Relaxed structures: R-3m Bi2Te3(0001) on R-3m NaYS2(0001)

3 cells of Bi2Te3(0001) on 4 of NaYS2(0001), with [1-100] along [1-210]; the film is strained by +4.0% and +4.0% in the plane and −5.5% along its normal. The learned potential PET-MAD placed the film on the substrate, for up to three pairs of terminations. DFT then relaxed up to 6 Å on each side of the interface, with the rest of the substrate held and the rest of the film rigid, and the same atoms of each slab alone.

The interface (18 Bi, 12 Na, 24 S, 27 Te and 12 Y atoms), relaxed in r2SCAN+rVV10:
93
Lattice="-7.9174 0 0 3.9587 -6.8567 0 0 0 61.44" pbc="T T F"
Na -2.009 -3.445 6.502
Na -3.988 -0.017 6.502
S -3.95 -4.564 7.912
S -0.016 -4.58 7.851
S -1.995 -1.152 7.851
S -5.93 -1.136 7.912
Y -2.002 -5.727 9.429
Y 1.997 -5.706 9.363
Y -3.981 -2.298 9.429
Y 0.018 -2.277 9.363
S 0.021 -6.843 10.905
S -1.959 -3.414 10.905
S 1.956 -3.441 10.907
S -0.023 -0.012 10.907
Na -3.959 -4.571 12.682
Na 0 -4.571 12.682
Na -5.938 -1.143 12.682
Na -1.979 -1.143 12.682
S -1.979 -5.714 14.444
S 1.979 -5.714 14.444
S -3.959 -2.286 14.444
S 0 -2.286 14.444
Y -1.979 -3.428 15.96
Y 1.979 -3.428 15.96
Y -3.959 0 15.96
Y 0 0 15.96
S -3.959 -4.571 17.475
S 0 -4.571 17.475
S -5.938 -1.143 17.475
S -1.979 -1.143 17.475
Na -1.979 -5.714 19.238
Na 1.979 -5.714 19.238
Na -3.959 -2.286 19.238
Na 0 -2.286 19.238
S -3.943 -6.848 20.997
S -5.928 -3.423 21.003
S -1.992 -3.443 21.003
S -3.976 -0.004 21.002
Y -3.982 -4.586 22.545
Y 0.017 -4.562 22.511
Y -5.96 -1.155 22.543
Y -1.962 -1.133 22.496
S 1.973 -5.724 24.016
S -3.951 -2.281 24.014
S -0.009 -2.284 24.014
S -1.98 -5.713 24.055
Na 0.013 -6.851 25.463
Na -1.957 -3.412 25.462
Te -3.836 -6.802 27.729
Te 0.122 -4.517 27.845
Te -3.828 -2.222 27.896
Bi 1.506 -6.822 29.472
Bi -2.516 -4.601 29.473
Bi -6.519 -2.182 29.451
Te -1.215 -6.826 31.405
Te -5.167 -4.519 31.426
Te -1.195 -2.242 31.406
Bi -3.852 -6.827 33.392
Bi 0.107 -4.542 33.392
Bi -3.852 -2.256 33.392
Te 1.427 -6.83 35.012
Te -2.531 -4.545 35.012
Te -6.49 -2.259 35.012
Te -1.205 -6.828 37.831
Te -5.164 -4.542 37.831
Te -1.205 -2.257 37.831
Bi -3.845 -6.825 39.45
Bi 0.113 -4.54 39.45
Bi -3.845 -2.254 39.45
Te 1.432 -6.829 41.392
Te -2.527 -4.543 41.392
Te -6.485 -2.258 41.392
Bi -1.212 -6.827 43.335
Bi -5.171 -4.542 43.335
Bi -1.212 -2.256 43.335
Te -3.851 -6.83 44.955
Te 0.108 -4.545 44.955
Te -3.851 -2.259 44.955
Te 1.434 -6.828 47.774
Te -2.525 -4.542 47.774
Te -6.483 -2.257 47.774
Bi -1.206 -6.825 49.393
Bi -5.165 -4.54 49.393
Bi -1.206 -2.254 49.393
Te -3.841 -6.826 51.34
Te 0.117 -4.54 51.34
Te -3.841 -2.255 51.34
Bi 1.436 -6.824 53.334
Bi -2.523 -4.538 53.334
Bi -6.482 -2.253 53.334
Te -1.203 -6.827 54.949
Te -5.162 -4.541 54.949
Te -1.203 -2.255 54.949

The strained slab of R-3m Bi2Te3(0001) alone (18 Bi and 27 Te atoms), relaxed in r2SCAN+rVV10:
45
Lattice="-7.9174 0 0 3.9587 -6.8567 0 0 0 40.32" pbc="T T F"
Te -3.831 -6.795 6.601
Te 0.128 -4.51 6.601
Te -3.831 -2.224 6.601
Bi 1.441 -6.805 8.218
Bi -2.518 -4.52 8.219
Bi -6.477 -2.235 8.218
Te -1.198 -6.807 10.185
Te -5.157 -4.522 10.185
Te -1.198 -2.236 10.185
Bi -3.843 -6.813 12.158
Bi 0.115 -4.527 12.158
Bi -3.843 -2.242 12.158
Te 1.436 -6.816 13.778
Te -2.523 -4.531 13.778
Te -6.482 -2.245 13.778
Te -1.197 -6.814 16.596
Te -5.156 -4.528 16.596
Te -1.197 -2.243 16.596
Bi -3.837 -6.811 18.216
Bi 0.122 -4.525 18.216
Bi -3.837 -2.24 18.216
Te 1.44 -6.815 20.158
Te -2.518 -4.529 20.158
Te -6.477 -2.244 20.158
Bi -1.204 -6.813 22.101
Bi -5.163 -4.527 22.101
Bi -1.204 -2.242 22.101
Te -3.843 -6.816 23.721
Te 0.116 -4.531 23.721
Te -3.843 -2.245 23.721
Te 1.442 -6.814 26.539
Te -2.517 -4.528 26.539
Te -6.475 -2.243 26.539
Bi -1.198 -6.811 28.159
Bi -5.157 -4.525 28.159
Bi -1.198 -2.24 28.159
Te -3.833 -6.812 30.106
Te 0.126 -4.526 30.106
Te -3.833 -2.241 30.106
Bi 1.444 -6.81 32.1
Bi -2.515 -4.524 32.1
Bi -6.474 -2.239 32.1
Te -1.195 -6.812 33.714
Te -5.153 -4.527 33.714
Te -1.195 -2.241 33.714
